Relaxed structures from a DFT study of Ru(dmbd)(CO)3 adsorbed on Al-terminated RuAl(100) precovered with 14.9 Al per nm²

They can include metastable forms and reference structures, such as a clean host or a free molecule. Learned potentials proposed many of the starting structures, and made any amorphous part.

A slab (Al96C9H10O3Ru55), relaxed in rev-vdW-DF2 with the first 72 atoms held:
173
Lattice="12.6974 0 0 0 12.6974 0 0 0 30" pbc="T T F"
Al 0 0 6
Al 4.233 0 6
Al 8.465 0 6
Al 2.116 2.116 6
Al 6.349 2.116 6
Al 10.581 2.116 6
Al 0 4.233 6
Al 4.233 4.233 6
Al 8.465 4.233 6
Al 2.116 6.349 6
Al 6.349 6.349 6
Al 10.581 6.349 6
Al 0 8.465 6
Al 4.233 8.465 6
Al 8.465 8.465 6
Al 2.116 10.581 6
Al 6.349 10.581 6
Al 10.581 10.581 6
Ru 2.116 0 7.496
Ru 6.349 0 7.496
Ru 10.581 0 7.496
Ru 0 2.116 7.496
Ru 4.233 2.116 7.496
Ru 8.465 2.116 7.496
Ru 2.116 4.233 7.496
Ru 6.349 4.233 7.496
Ru 10.581 4.233 7.496
Ru 0 6.349 7.496
Ru 4.233 6.349 7.496
Ru 8.465 6.349 7.496
Ru 2.116 8.465 7.496
Ru 6.349 8.465 7.496
Ru 10.581 8.465 7.496
Ru 0 10.581 7.496
Ru 4.233 10.581 7.496
Ru 8.465 10.581 7.496
Al 0 0 8.993
Al 4.233 0 8.993
Al 8.465 0 8.993
Al 2.116 2.116 8.993
Al 6.349 2.116 8.993
Al 10.581 2.116 8.993
Al 0 4.233 8.993
Al 4.233 4.233 8.993
Al 8.465 4.233 8.993
Al 2.116 6.349 8.993
Al 6.349 6.349 8.993
Al 10.581 6.349 8.993
Al 0 8.465 8.993
Al 4.233 8.465 8.993
Al 8.465 8.465 8.993
Al 2.116 10.581 8.993
Al 6.349 10.581 8.993
Al 10.581 10.581 8.993
Ru 2.116 0 10.489
Ru 6.349 0 10.489
Ru 10.581 0 10.489
Ru 0 2.116 10.489
Ru 4.233 2.116 10.489
Ru 8.465 2.116 10.489
Ru 2.116 4.233 10.489
Ru 6.349 4.233 10.489
Ru 10.581 4.233 10.489
Ru 0 6.349 10.489
Ru 4.233 6.349 10.489
Ru 8.465 6.349 10.489
Ru 2.116 8.465 10.489
Ru 6.349 8.465 10.489
Ru 10.581 8.465 10.489
Ru 0 10.581 10.489
Ru 4.233 10.581 10.489
Ru 8.465 10.581 10.489
Al 4.218 0.027 11.946
Al 6.317 2.133 11.944
Al 10.613 2.102 11.948
Al 8.454 4.267 11.944
Al 2.127 6.306 11.934
Al 4.263 8.454 11.922
Al 12.668 8.489 11.932
Al 2.094 10.603 11.925
Al 6.376 10.561 11.944
Al 8.485 12.674 11.943
Al 12.692 0.014 11.981
Al 2.118 2.131 12.007
Al 0.03 4.201 11.965
Al 4.209 4.207 11.984
Al 6.372 6.357 11.971
Al 10.549 6.367 11.954
Al 8.468 8.459 11.994
Al 10.574 10.579 11.983
Ru 6.352 0.004 13.438
Ru 8.462 2.129 13.412
Ru 4.224 6.348 13.443
Ru 0.024 6.352 13.405
Ru 2.115 8.47 13.393
Ru 4.236 10.558 13.419
Ru 6.339 4.249 13.529
Ru 10.58 4.245 13.451
Ru 12.678 10.591 13.539
Ru 2.115 12.679 13.539
Ru 10.583 -0.001 13.563
Ru 0.012 2.12 13.604
Ru 4.236 2.124 13.62
Ru 8.444 6.351 13.623
Ru 6.352 8.455 13.577
Ru 10.584 8.454 13.578
Ru 8.476 10.575 13.576
Ru 2.116 4.235 13.757
Al 0.057 8.42 14.735
Al 4.181 8.458 14.742
Al 2.154 10.521 14.718
Al 6.303 10.626 14.749
Al 4.275 12.607 14.741
Al 8.422 0.066 14.752
Al 6.423 2.095 14.769
Al 10.513 2.165 14.76
Al 8.482 4.168 14.773
Al 12.594 4.321 14.811
Al 10.664 6.312 14.773
Al 2.126 6.462 14.776
Al 2.12 2 14.925
Al 4.286 4.31 14.884
Al 6.256 6.352 14.888
Al 8.481 8.48 14.928
Al 10.587 10.574 14.917
Al 0.001 12.679 14.896
Al 6.359 0.012 16.642
Al 10.394 0.172 16.624
Al 4.391 1.896 16.581
Al 12.481 2.25 16.613
Al 1.918 4.095 16.555
Al 8.594 6.221 16.562
Al 2.119 8.546 16.613
Al 6.251 8.58 16.565
Al 0.148 10.433 16.597
Al 4.271 10.54 16.647
Al 8.299 10.776 16.646
Al 6.395 4.17 16.701
Al 10.577 4.281 16.681
Al 2.302 12.421 16.668
Al 8.427 2.172 16.754
Al 10.811 8.222 16.751
Al 0.195 6.465 16.863
Al 4.207 6.672 16.896
O 1.45 5.432 17.816
C 2.948 5.415 17.772
Al 8.47 8.502 18.1
Al 10.594 10.596 18.12
Al 12.641 12.648 18.106
Al 2.016 1.872 18.157
Al 3.951 3.752 18.367
Al 6.625 6.384 18.414
Ru 4.213 6.047 19.53
C 4.405 7.911 19.616
H 7.646 4.226 19.672
O 4.497 9.068 19.758
H 5.819 3.427 19.898
C 7.729 5.227 20.106
H 8.732 5.656 20.11
C 4.996 4.01 20.344
C 2.574 6.068 20.519
H 4.314 3.347 20.893
C 6.777 5.724 20.984
O 1.55 6.215 21.037
C 5.42 5.186 21.137
H 8.039 7.422 21.41
C 7.141 6.929 21.808
H 6.325 7.664 21.854
C 4.826 5.305 22.534
H 3.818 4.873 22.562
H 7.364 6.615 22.842
H 4.751 6.346 22.874
H 5.446 4.756 23.266

A slab (Al96C9H10O3Ru55), relaxed in rev-vdW-DF2 with the first 72 atoms held:
173
Lattice="12.6974 0 0 0 12.6974 0 0 0 30" pbc="T T F"
Al 0 0 6
Al 4.233 0 6
Al 8.465 0 6
Al 2.116 2.116 6
Al 6.349 2.116 6
Al 10.581 2.116 6
Al 0 4.233 6
Al 4.233 4.233 6
Al 8.465 4.233 6
Al 2.116 6.349 6
Al 6.349 6.349 6
Al 10.581 6.349 6
Al 0 8.465 6
Al 4.233 8.465 6
Al 8.465 8.465 6
Al 2.116 10.581 6
Al 6.349 10.581 6
Al 10.581 10.581 6
Ru 2.116 0 7.496
Ru 6.349 0 7.496
Ru 10.581 0 7.496
Ru 0 2.116 7.496
Ru 4.233 2.116 7.496
Ru 8.465 2.116 7.496
Ru 2.116 4.233 7.496
Ru 6.349 4.233 7.496
Ru 10.581 4.233 7.496
Ru 0 6.349 7.496
Ru 4.233 6.349 7.496
Ru 8.465 6.349 7.496
Ru 2.116 8.465 7.496
Ru 6.349 8.465 7.496
Ru 10.581 8.465 7.496
Ru 0 10.581 7.496
Ru 4.233 10.581 7.496
Ru 8.465 10.581 7.496
Al 0 0 8.993
Al 4.233 0 8.993
Al 8.465 0 8.993
Al 2.116 2.116 8.993
Al 6.349 2.116 8.993
Al 10.581 2.116 8.993
Al 0 4.233 8.993
Al 4.233 4.233 8.993
Al 8.465 4.233 8.993
Al 2.116 6.349 8.993
Al 6.349 6.349 8.993
Al 10.581 6.349 8.993
Al 0 8.465 8.993
Al 4.233 8.465 8.993
Al 8.465 8.465 8.993
Al 2.116 10.581 8.993
Al 6.349 10.581 8.993
Al 10.581 10.581 8.993
Ru 2.116 0 10.489
Ru 6.349 0 10.489
Ru 10.581 0 10.489
Ru 0 2.116 10.489
Ru 4.233 2.116 10.489
Ru 8.465 2.116 10.489
Ru 2.116 4.233 10.489
Ru 6.349 4.233 10.489
Ru 10.581 4.233 10.489
Ru 0 6.349 10.489
Ru 4.233 6.349 10.489
Ru 8.465 6.349 10.489
Ru 2.116 8.465 10.489
Ru 6.349 8.465 10.489
Ru 10.581 8.465 10.489
Ru 0 10.581 10.489
Ru 4.233 10.581 10.489
Ru 8.465 10.581 10.489
Al 6.32 2.138 11.947
Al 4.264 4.243 11.946
Al 12.667 4.197 11.947
Al 2.138 6.351 11.919
Al 0 8.484 11.93
Al 8.462 12.677 11.943
Al 0.01 0.005 11.986
Al 2.077 2.079 11.963
Al 10.596 2.122 11.969
Al 8.461 4.269 11.984
Al 6.366 6.339 11.982
Al 10.549 6.336 11.959
Al 8.464 8.45 11.973
Al 4.251 8.462 11.951
Al 2.114 10.6 11.96
Al 6.36 10.588 11.951
Al 10.591 10.586 11.96
Al 4.225 12.687 11.959
Ru 4.206 2.11 13.447
Ru 8.411 2.112 13.404
Ru 2.126 4.214 13.409
Ru 0.017 6.343 13.414
Ru 4.221 6.343 13.531
Ru 2.137 8.455 13.45
Ru 6.356 8.454 13.521
Ru 10.592 8.484 13.486
Ru 4.24 10.588 13.501
Ru 8.483 10.604 13.536
Ru 10.582 12.68 13.519
Ru 6.351 0.044 13.561
Ru 12.668 2.105 13.613
Ru 6.33 4.248 13.612
Ru 10.573 4.225 13.612
Ru 0.018 10.573 13.551
Ru 2.113 12.689 13.6
Ru 8.486 6.319 13.665
Al 2.077 6.328 14.741
Al 0.039 8.415 14.736
Al 6.338 10.576 14.719
Al 4.255 0.038 14.814
Al 8.472 0.089 14.79
Al 2.129 2.15 14.848
Al 10.445 2.08 14.797
Al 4.14 4.173 14.793
Al 0.109 4.284 14.752
Al 6.324 6.411 14.842
Al 10.688 6.391 14.758
Al 4.202 8.472 14.827
Al 8.508 8.518 14.806
Al 2.169 10.508 14.821
Al 6.275 2.14 14.876
Al 8.465 4.054 14.888
Al 10.611 10.572 14.873
Al 12.672 12.661 14.891
Al 6.373 4.299 16.388
Al 10.827 4.227 16.511
Al 4.118 6.247 16.522
Al 6.371 8.594 16.534
Al 12.536 2.199 16.554
Al 8.577 6.434 16.566
Al 8.38 10.693 16.595
Al 6.386 12.473 16.585
Al 2.253 12.566 16.617
Al 10.448 0.095 16.662
Al 0.057 6.323 16.657
Al 10.739 8.322 16.656
Al 0.192 10.386 16.664
Al 4.327 10.632 16.737
Al 2.184 4.235 16.8
Al 2.042 8.318 16.766
Al 4.068 2.025 16.902
C 8.347 3.951 17.034
C 6.003 2.41 17.118
O 6.977 1.302 17.418
O 9.412 4.982 17.406
Al 8.688 2.051 17.594
Al 6.317 6.419 18.247
Al 4.277 8.356 18.244
Al 10.645 10.558 18.218
Al 12.687 12.636 18.151
Al 1.839 2.004 18.341
Al 8.513 8.543 18.255
Ru 6.635 3.989 18.75
C 9.121 1.998 19.556
C 5.012 4.143 19.612
H 9.91 2.746 19.734
H 9.031 4.764 19.673
H 7.134 0.313 19.884
H 9.484 1.006 19.864
O 3.966 4.261 20.124
C 7.829 2.324 20.216
C 8.09 4.786 20.229
C 7.022 1.116 20.627
H 5.951 1.328 20.738
C 7.536 3.598 20.788
H 7.914 5.72 20.767
H 7.396 0.717 21.589
H 5.824 3.012 22.028
C 6.669 3.71 22.019
H 6.273 4.729 22.129
H 7.289 3.491 22.906

A slab (Al96C9H10O3Ru55), relaxed in rev-vdW-DF2 with the first 72 atoms held:
173
Lattice="12.6974 0 0 0 12.6974 0 0 0 30" pbc="T T F"
Al 0 0 6
Al 4.233 0 6
Al 8.465 0 6
Al 2.116 2.116 6
Al 6.349 2.116 6
Al 10.581 2.116 6
Al 0 4.233 6
Al 4.233 4.233 6
Al 8.465 4.233 6
Al 2.116 6.349 6
Al 6.349 6.349 6
Al 10.581 6.349 6
Al 0 8.465 6
Al 4.233 8.465 6
Al 8.465 8.465 6
Al 2.116 10.581 6
Al 6.349 10.581 6
Al 10.581 10.581 6
Ru 2.116 0 7.496
Ru 6.349 0 7.496
Ru 10.581 0 7.496
Ru 0 2.116 7.496
Ru 4.233 2.116 7.496
Ru 8.465 2.116 7.496
Ru 2.116 4.233 7.496
Ru 6.349 4.233 7.496
Ru 10.581 4.233 7.496
Ru 0 6.349 7.496
Ru 4.233 6.349 7.496
Ru 8.465 6.349 7.496
Ru 2.116 8.465 7.496
Ru 6.349 8.465 7.496
Ru 10.581 8.465 7.496
Ru 0 10.581 7.496
Ru 4.233 10.581 7.496
Ru 8.465 10.581 7.496
Al 0 0 8.993
Al 4.233 0 8.993
Al 8.465 0 8.993
Al 2.116 2.116 8.993
Al 6.349 2.116 8.993
Al 10.581 2.116 8.993
Al 0 4.233 8.993
Al 4.233 4.233 8.993
Al 8.465 4.233 8.993
Al 2.116 6.349 8.993
Al 6.349 6.349 8.993
Al 10.581 6.349 8.993
Al 0 8.465 8.993
Al 4.233 8.465 8.993
Al 8.465 8.465 8.993
Al 2.116 10.581 8.993
Al 6.349 10.581 8.993
Al 10.581 10.581 8.993
Ru 2.116 0 10.489
Ru 6.349 0 10.489
Ru 10.581 0 10.489
Ru 0 2.116 10.489
Ru 4.233 2.116 10.489
Ru 8.465 2.116 10.489
Ru 2.116 4.233 10.489
Ru 6.349 4.233 10.489
Ru 10.581 4.233 10.489
Ru 0 6.349 10.489
Ru 4.233 6.349 10.489
Ru 8.465 6.349 10.489
Ru 2.116 8.465 10.489
Ru 6.349 8.465 10.489
Ru 10.581 8.465 10.489
Ru 0 10.581 10.489
Ru 4.233 10.581 10.489
Ru 8.465 10.581 10.489
Al 10.585 2.099 11.937
Al 0.015 4.212 11.928
Al 2.144 6.351 11.938
Al 10.555 6.366 11.946
Al 4.238 8.448 11.945
Al 12.681 8.48 11.936
Al 2.11 10.598 11.949
Al 6.367 10.575 11.939
Al 8.474 12.68 11.944
Al 0.01 -0.001 11.973
Al 4.215 0.032 11.96
Al 2.114 2.087 11.968
Al 6.316 2.152 11.966
Al 4.278 4.24 11.987
Al 8.437 4.248 11.967
Al 6.342 6.314 11.988
Al 8.478 8.463 11.967
Al 10.577 10.571 11.967
Ru 2.157 4.228 13.431
Ru 0 6.346 13.427
Ru 6.355 0.012 13.457
Ru 0.002 2.106 13.542
Ru 8.441 2.112 13.466
Ru 10.62 4.227 13.456
Ru 6.356 8.43 13.464
Ru 2.129 8.451 13.454
Ru -0.001 10.579 13.527
Ru 4.253 10.609 13.468
Ru 10.574 12.671 13.524
Ru 2.12 0.002 13.604
Ru 4.191 2.145 13.595
Ru 4.228 6.342 13.625
Ru 8.46 6.348 13.573
Ru 10.554 8.471 13.56
Ru 8.461 10.571 13.572
Ru 6.326 4.254 13.664
Al 10.535 2.1 14.71
Al 0.088 4.274 14.733
Al 0.025 8.434 14.711
Al 2.157 10.518 14.749
Al 6.321 10.549 14.739
Al 8.433 0.041 14.776
Al 6.339 2.084 14.791
Al 8.552 4.189 14.758
Al 2.047 6.313 14.778
Al 10.623 6.318 14.756
Al 4.245 8.537 14.751
Al 4.309 12.693 14.801
Al 2.06 2.186 14.897
Al 8.41 8.464 14.892
Al 10.595 10.583 14.877
Al 12.669 12.668 14.861
Al 4.163 4.243 14.999
Al 6.362 6.39 14.959
Al 12.49 2.165 16.534
Al 10.739 4.16 16.502
Al 2.077 8.45 16.543
Al 2.231 12.558 16.527
Al 6.594 4.086 16.595
Al 12.626 6.52 16.636
Al 4.051 6.702 16.639
Al 10.652 8.349 16.551
Al 0.144 10.371 16.648
Al 8.355 10.693 16.587
Al 10.459 0.087 16.655
Al 4.193 1.934 16.697
C 8.639 3.853 16.743
Al 4.247 10.627 16.674
Al 6.37 12.47 16.713
Al 8.62 6.298 16.755
Al 8.566 1.882 16.872
Al 6.136 8.657 16.863
Al 1.249 4.391 17.278
C 5.987 2.343 17.507
O 9.431 4.835 17.621
O 6.988 1.244 17.682
Al 3.843 4.378 17.788
Al 0.026 12.612 18.125
Al 1.911 1.96 18.168
Al 6.242 6.25 18.152
Al 8.481 8.542 18.215
Al 10.594 10.53 18.181
Ru 5.972 3.874 19.154
H 8.365 2.237 19.45
H 8.69 4.038 19.624
C 7.996 3.212 19.786
C 4.288 3.485 19.89
H 7.908 5.751 20.2
C 6.85 5.594 20.441
O 3.5 3.157 20.703
H 6.352 6.516 20.765
C 7.129 3.178 20.916
H 7.102 1.04 21.046
C 6.495 4.431 21.232
C 6.856 1.908 21.672
H 5.81 1.817 21.993
H 4.849 5.403 22.23
C 5.581 4.604 22.413
H 7.491 1.859 22.574
H 5.033 3.693 22.675
H 6.186 4.901 23.285

A slab (Al96C9H10O3Ru55), relaxed in rev-vdW-DF2 with the first 72 atoms held:
173
Lattice="12.6974 0 0 0 12.6974 0 0 0 30" pbc="T T F"
Al 0 0 6
Al 4.233 0 6
Al 8.465 0 6
Al 2.116 2.116 6
Al 6.349 2.116 6
Al 10.581 2.116 6
Al 0 4.233 6
Al 4.233 4.233 6
Al 8.465 4.233 6
Al 2.116 6.349 6
Al 6.349 6.349 6
Al 10.581 6.349 6
Al 0 8.465 6
Al 4.233 8.465 6
Al 8.465 8.465 6
Al 2.116 10.581 6
Al 6.349 10.581 6
Al 10.581 10.581 6
Ru 2.116 0 7.496
Ru 6.349 0 7.496
Ru 10.581 0 7.496
Ru 0 2.116 7.496
Ru 4.233 2.116 7.496
Ru 8.465 2.116 7.496
Ru 2.116 4.233 7.496
Ru 6.349 4.233 7.496
Ru 10.581 4.233 7.496
Ru 0 6.349 7.496
Ru 4.233 6.349 7.496
Ru 8.465 6.349 7.496
Ru 2.116 8.465 7.496
Ru 6.349 8.465 7.496
Ru 10.581 8.465 7.496
Ru 0 10.581 7.496
Ru 4.233 10.581 7.496
Ru 8.465 10.581 7.496
Al 0 0 8.993
Al 4.233 0 8.993
Al 8.465 0 8.993
Al 2.116 2.116 8.993
Al 6.349 2.116 8.993
Al 10.581 2.116 8.993
Al 0 4.233 8.993
Al 4.233 4.233 8.993
Al 8.465 4.233 8.993
Al 2.116 6.349 8.993
Al 6.349 6.349 8.993
Al 10.581 6.349 8.993
Al 0 8.465 8.993
Al 4.233 8.465 8.993
Al 8.465 8.465 8.993
Al 2.116 10.581 8.993
Al 6.349 10.581 8.993
Al 10.581 10.581 8.993
Ru 2.116 0 10.489
Ru 6.349 0 10.489
Ru 10.581 0 10.489
Ru 0 2.116 10.489
Ru 4.233 2.116 10.489
Ru 8.465 2.116 10.489
Ru 2.116 4.233 10.489
Ru 6.349 4.233 10.489
Ru 10.581 4.233 10.489
Ru 0 6.349 10.489
Ru 4.233 6.349 10.489
Ru 8.465 6.349 10.489
Ru 2.116 8.465 10.489
Ru 6.349 8.465 10.489
Ru 10.581 8.465 10.489
Ru 0 10.581 10.489
Ru 4.233 10.581 10.489
Ru 8.465 10.581 10.489
Al 4.215 0.017 11.928
Al 6.335 2.132 11.935
Al 10.598 2.1 11.943
Al 0.023 4.202 11.934
Al 8.457 4.257 11.944
Al 10.546 6.372 11.941
Al 6.364 10.565 11.927
Al 8.486 12.688 11.937
Al 2.119 2.12 11.967
Al 4.229 4.239 11.98
Al 2.158 6.343 11.959
Al 6.347 6.345 11.98
Al 4.223 8.435 11.951
Al 8.475 8.457 11.964
Al 12.692 8.518 11.974
Al 2.068 10.568 11.968
Al 10.611 10.59 11.997
Al 12.683 12.67 11.995
Ru 8.47 2.121 13.436
Ru 0.001 6.343 13.362
Ru 4.232 10.578 13.415
Ru 6.342 12.691 13.431
Ru 0.01 2.129 13.528
Ru 4.231 2.109 13.54
Ru 6.355 4.239 13.53
Ru 10.593 4.258 13.457
Ru 6.38 8.455 13.512
Ru 10.578 8.482 13.535
Ru 8.472 10.581 13.511
Ru 2.098 12.691 13.504
Ru 2.132 4.208 13.602
Ru 4.233 6.341 13.601
Ru 8.47 6.373 13.586
Ru 2.073 8.455 13.571
Ru 10.58 12.684 13.583
Ru 12.672 10.537 13.808
Al 8.405 0.029 14.745
Al 6.39 2.081 14.738
Al 10.556 2.176 14.73
Al 4.267 8.518 14.711
Al 6.319 10.607 14.731
Al 4.25 12.65 14.742
Al 8.498 4.204 14.751
Al 12.662 4.317 14.761
Al 2.032 6.348 14.79
Al 10.657 6.351 14.781
Al 2.216 10.59 14.779
Al 0.006 0.078 14.884
Al 2.123 2.054 14.879
Al 4.288 4.206 14.885
Al 6.364 6.346 14.902
Al 12.638 8.246 14.916
Al 8.476 8.503 14.89
Al 10.489 10.568 14.986
Al 2.1 4.259 16.518
Al 2.367 8.441 16.534
Al 6.321 0.01 16.61
Al 10.408 0.275 16.617
Al 4.429 1.949 16.636
Al 8.458 2.136 16.599
Al 12.551 2.293 16.641
Al 10.581 4.274 16.559
Al 8.658 6.27 16.613
Al 4.099 6.456 16.619
Al 6.203 8.628 16.621
Al 0.08 10.615 16.578
Al 4.255 10.564 16.636
Al 6.537 4.034 16.699
Al 8.208 10.771 16.745
Al 2.244 12.503 16.688
Al 10.615 8.388 16.905
Al 0.181 6.025 17.007
C 12.565 8.002 17.178
O 0.867 9.105 17.384
Al 2.167 2.066 18.132
Al 6.384 6.35 18.112
Al 10.496 10.822 18.134
Al 12.647 0.077 18.199
Al 4.261 4.184 18.206
Al 8.309 8.49 18.238
H 11.784 4.323 19.04
H 0.896 4.304 19.262
H 10.21 5.53 19.297
Ru 12.527 7.061 19.408
C 12.658 4.836 19.46
C 1.704 7.294 19.616
C 10.476 6.355 19.965
O 2.804 7.403 19.968
H 9.656 7.056 20.14
C 12.293 8.786 20.189
C 12.55 5.384 20.798
O 12.215 9.737 20.844
C 11.375 6.156 21.064
H 1.863 4.851 21.351
C 0.906 5.097 21.831
H 10.429 7.642 22.303
H 0.604 4.22 22.43
C 11.114 6.789 22.403
H 1.069 5.934 22.522
H 12.029 7.134 22.902
H 10.629 6.051 23.063
